Relaxed structures: Im-3m Nb(110) on I4/mmm WSi2(110)

7 cells of Nb(110) on 3 of WSi2(110), with [1-10] along [1-11]; the film is strained by +1.9% and −3.2% in the plane and +1.6% along its normal. The learned potential PET-MAD placed the film on the substrate, for up to three pairs of terminations. DFT then relaxed up to 6 Å on each side of the interface, with the rest of the substrate held and the rest of the film rigid, and the same atoms of each slab alone.

The interface (Nb35Si36W18), relaxed in r2SCAN+rVV10:
89
Lattice="4.508 0 0 -2.1859 11.751 0 0 0 38.4" pbc="T T F"
Si 3.411 0.643 7.696
Si 3.374 3.282 7.697
Si 1.18 4.56 7.696
Si 1.143 7.199 7.697
Si -1.052 8.477 7.696
Si -1.089 11.116 7.697
W 1.141 1.959 7.855
W -1.09 5.876 7.855
W 1.187 9.793 7.855
Si 2.262 1.307 9.98
Si 0.017 2.612 9.978
Si 0.03 5.224 9.98
Si 2.293 6.529 9.978
Si 2.307 9.141 9.98
Si 0.062 10.447 9.978
W 0.001 0.002 10.053
W 2.278 3.919 10.053
W 0.047 7.836 10.053
Si 3.393 0.648 12.257
W 1.138 1.958 12.257
Si 3.392 3.269 12.257
Si 1.162 4.565 12.257
W -1.093 5.876 12.257
Si 1.16 7.186 12.257
Si -1.069 8.482 12.257
W 1.184 9.793 12.257
Si -1.071 11.103 12.257
W 0 0 14.526
Si 2.258 1.309 14.524
Si 0.024 2.607 14.52
W 2.281 3.911 14.516
Si 0.027 5.224 14.514
Si 2.296 6.527 14.515
W 0.042 7.839 14.516
Si 2.298 9.144 14.52
Si 0.064 10.442 14.524
Si 3.383 0.652 16.8
W 1.142 1.954 16.793
Si 3.424 3.268 16.797
Si 1.169 4.565 16.784
W -1.092 5.875 16.752
Si 1.154 7.185 16.784
Si -1.101 8.483 16.797
W 1.181 9.796 16.794
Si -1.06 11.098 16.801
W 0 0 19.015
W 2.364 3.942 18.967
Si 0.083 5.265 19.032
Si 2.241 6.485 19.032
W -0.04 7.808 18.967
Si 2.294 1.294 19.082
Si 0.141 2.634 19.143
Si 2.183 9.117 19.144
Si 0.029 10.457 19.084
Nb 3.241 2.434 21.373
Nb 1.003 4.146 21.367
Nb -1.092 5.873 21.354
Nb 1.323 7.599 21.368
Nb -0.914 9.31 21.374
Nb 1.075 0.827 21.466
Nb 1.255 10.917 21.467
Nb 3.36 0.853 23.823
Nb 1.074 2.53 23.808
Nb 3.357 4.198 23.771
Nb 1.163 5.872 23.796
Nb -1.031 7.547 23.771
Nb 1.252 9.215 23.808
Nb -1.033 10.893 23.824
Nb 1.135 0.837 26.114
Nb 3.399 2.516 26.114
Nb 1.155 4.194 26.114
Nb -1.089 5.873 26.114
Nb 1.174 7.552 26.114
Nb -1.07 9.231 26.114
Nb 1.194 10.909 26.114
Nb 3.389 0.835 28.495
Nb 1.145 2.514 28.495
Nb 3.409 4.193 28.495
Nb 1.164 5.872 28.495
Nb -1.08 7.55 28.495
Nb 1.184 9.229 28.495
Nb -1.06 10.908 28.495
Nb 1.134 0.832 30.752
Nb 3.398 2.511 30.752
Nb 1.154 4.19 30.752
Nb -1.091 5.868 30.752
Nb 1.173 7.547 30.752
Nb -1.071 9.226 30.752
Nb 1.193 10.905 30.752

The strained slab of Im-3m Nb(110) alone (Nb35), relaxed in r2SCAN+rVV10:
35
Lattice="4.508 0 0 -2.1859 11.751 0 0 0 22.4" pbc="T T F"
Nb 1.139 0.836 6.564
Nb 3.403 2.515 6.564
Nb 1.159 4.194 6.564
Nb -1.085 5.872 6.564
Nb 1.178 7.551 6.564
Nb -1.066 9.23 6.564
Nb 1.198 10.909 6.564
Nb 3.394 0.839 8.82
Nb 1.15 2.517 8.82
Nb 3.414 4.196 8.82
Nb 1.169 5.875 8.82
Nb -1.075 7.554 8.82
Nb 1.189 9.232 8.82
Nb -1.055 10.911 8.82
Nb 1.141 0.839 11.198
Nb 3.405 2.518 11.198
Nb 1.16 4.197 11.198
Nb -1.084 5.875 11.198
Nb 1.18 7.554 11.198
Nb -1.065 9.233 11.198
Nb 1.199 10.912 11.198
Nb 3.395 0.837 13.58
Nb 1.15 2.516 13.58
Nb 3.414 4.195 13.58
Nb 1.17 5.874 13.58
Nb -1.074 7.552 13.58
Nb 1.189 9.231 13.58
Nb -1.055 10.91 13.58
Nb 1.14 0.834 15.836
Nb 3.403 2.513 15.836
Nb 1.159 4.192 15.836
Nb -1.085 5.871 15.836
Nb 1.179 7.549 15.836
Nb -1.066 9.228 15.836
Nb 1.198 10.907 15.836
